Relaxed surfaces of Ti3ZnO (Cmcm)

Miller indices refer to the conventional cell with roughly a = 3.1 Å, b = 10.5 Å, c = 8.3 Å. A slab's termination, or an adsorbate's site, needn't be the most stable one. Unless it was free, the lattice is the bulk crystal's, which may come from another functional.

A (130) slab (10 O, 30 Ti and 10 Zn atoms), relaxed in r2SCAN:
50
Lattice="6.9744 0 0 0 8.3207 0 0 0 25.0652" pbc="T T F"
Zn 1.911 6.241 7.386
O 4.929 0.038 7.8
O 4.929 4.122 7.8
Ti 6.911 4.467 7.803
Ti 4.553 6.241 7.803
Ti 6.911 8.014 7.803
Zn 0.923 2.08 8.211
Ti 2.958 0.366 8.258
Ti 2.958 3.795 8.258
Ti 5.223 2.08 8.353
Zn 6.92 6.241 9.689
Ti 2.613 6.241 9.923
Ti 4.93 4.49 9.965
Ti 4.93 7.991 9.965
O 2.881 0.023 10.251
O 2.881 4.137 10.251
Ti 0.845 0.377 10.403
Ti 0.845 3.784 10.403
Ti 3.256 2.08 10.509
Zn 5.844 2.08 10.87
Zn 4.859 6.241 11.976
Ti 2.881 4.462 12.264
Ti 0.561 6.241 12.267
Ti 2.881 8.019 12.264
O 0.864 0 12.533
O 0.864 4.16 12.533
Ti 5.82 0.302 12.801
Ti 1.166 2.08 12.798
Ti 5.82 3.858 12.801
Zn 3.843 2.08 13.089
Zn 2.858 6.241 14.196
Ti 5.445 6.241 14.556
Ti 0.882 4.537 14.662
Ti 0.882 7.944 14.662
O 5.821 4.184 14.815
O 5.821 8.297 14.815
Ti 3.771 0.33 15.1
Ti 6.089 2.08 15.143
Ti 3.771 3.83 15.1
Zn 1.781 2.08 15.377
Ti 3.479 6.241 16.712
Ti 5.744 4.526 16.807
Ti 5.744 7.955 16.807
Zn 0.804 6.241 16.854
Ti 1.79 0.307 17.262
Ti 4.148 2.08 17.262
Ti 1.79 3.854 17.262
O 3.773 4.198 17.265
O 3.773 8.283 17.265
Zn 6.79 2.08 17.679

A (001) slab (4 O, 12 Ti and 4 Zn atoms), relaxed in r2SCAN with the first 7 atoms held:
20
Lattice="3.0775 0 0 1.5388 5.2281 0 0 0 29.5811" pbc="T T F"
Ti 3.078 3.88 13.271
O 0 0 13.591
Ti 1.539 1.348 13.91
Zn 3.078 2.626 15.671
Ti 1.539 4.799 15.671
Ti 1.539 1.348 17.431
O 0 0 17.751
Zn 3.078 2.566 7.192
Ti 1.539 4.828 7.445
Ti 1.539 1.377 9.085
O 3.078 0.017 9.482
Ti 3.078 3.876 9.719
Ti 3.078 0.424 11.514
Zn 1.539 2.599 11.503
Ti 3.078 3.885 18.061
Zn 1.539 2.616 19.815
Ti 3.078 0.401 19.863
Ti 3.078 3.858 21.597
O 1.539 5.209 22.038
Ti 1.539 1.355 22.1

A (131) slab (10 O, 30 Ti and 10 Zn atoms), relaxed in r2SCAN with the first 20 atoms held:
50
Lattice="6.9744 0 0 2.037 8.6346 0 0 0 25.3228" pbc="T T F"
Ti 6.967 7.163 10.629
O 4.937 7.402 10.967
Ti 2.908 7.64 11.304
Ti 3.222 0.696 11.796
Ti 4.93 3.154 11.912
Zn 5.869 0.62 12.07
O 2.9 2.776 12.078
Zn 6.906 4.933 12.086
Ti 0.871 2.398 12.244
Ti 2.579 4.857 12.36
Ti 4.93 6.547 12.853
O 2.9 6.786 13.19
Ti 7.846 7.024 13.527
Ti 1.185 0.08 14.019
Ti 2.893 2.538 14.135
Zn 3.832 0.004 14.293
O 0.864 2.16 14.301
Zn 4.869 4.317 14.309
Ti 5.809 1.782 14.467
Ti 7.516 4.241 14.583
Zn 3.06 1.884 7.494
O 6.924 4.085 7.503
Ti 7.387 2.066 7.612
Ti 1.976 4.392 7.603
Zn 3.937 6.224 7.631
Ti 4.941 3.691 7.905
Ti 6.579 6.052 8.069
Ti 1.978 7.808 8.491
O 6.946 7.979 8.69
Ti 4.943 8.329 9.122
Ti 5.271 1.279 9.407
Ti 6.956 3.783 9.707
Zn 0.907 1.21 9.936
O 4.916 3.379 9.898
Zn 1.97 5.564 9.882
Ti 2.887 2.976 9.954
Ti 4.64 5.491 10.114
Ti 2.925 5.9 15.149
O 7.857 6.185 15.384
Ti 5.796 6.448 15.793
Ti 8.207 8.129 16.171
Ti 0.821 1.986 16.316
Zn 3.832 8.119 16.545
Ti 3.816 1.173 16.573
Ti 5.537 3.571 16.633
O 5.81 1.499 16.653
Zn 2.846 3.648 16.735
Ti 7.748 5.297 17.176
O 5.783 5.293 17.608
Ti 3.914 5.824 17.7

A (011) slab (8 O, 24 Ti and 8 Zn atoms), relaxed in r2SCAN:
40
Lattice="3.0775 0 0 0 13.3628 0 0 0 27.1869" pbc="T T F"
Ti 0 12.343 7.524
Ti 1.539 10.002 7.664
Ti 0 2.746 8.416
O 1.539 4.094 8.65
Zn 1.539 7.493 8.625
Zn 1.539 0.699 8.662
O 0 10.725 8.793
Ti 0 5.338 9.273
Ti 1.539 11.61 9.863
Ti 0 9.112 10.093
Ti 1.539 3.165 10.621
Ti 0 0.646 10.836
Ti 1.539 6.899 11.32
O 1.539 1.514 11.93
Zn 0 4.843 11.971
O 0 8.152 11.975
Zn 0 11.538 12.022
Ti 1.539 9.412 12.545
Ti 0 2.362 13.048
Ti 1.539 13.262 13.333
Ti 0 7.192 13.854
Ti 1.539 4.729 14.139
Ti 0 11.042 14.642
Zn 1.539 2.249 15.216
Zn 1.539 8.916 15.165
O 1.539 12.303 15.212
O 0 5.578 15.257
Ti 0 0.193 15.867
Ti 1.539 6.446 16.351
Ti 0 3.926 16.566
Ti 1.539 11.342 17.094
Ti 0 8.845 17.324
Ti 1.539 1.753 17.914
O 1.539 9.729 18.394
O 0 2.998 18.537
Zn 0 6.392 18.524
Zn 0 12.962 18.562
Ti 1.539 4.345 18.771
Ti 0 10.452 19.523
Ti 1.539 8.111 19.663
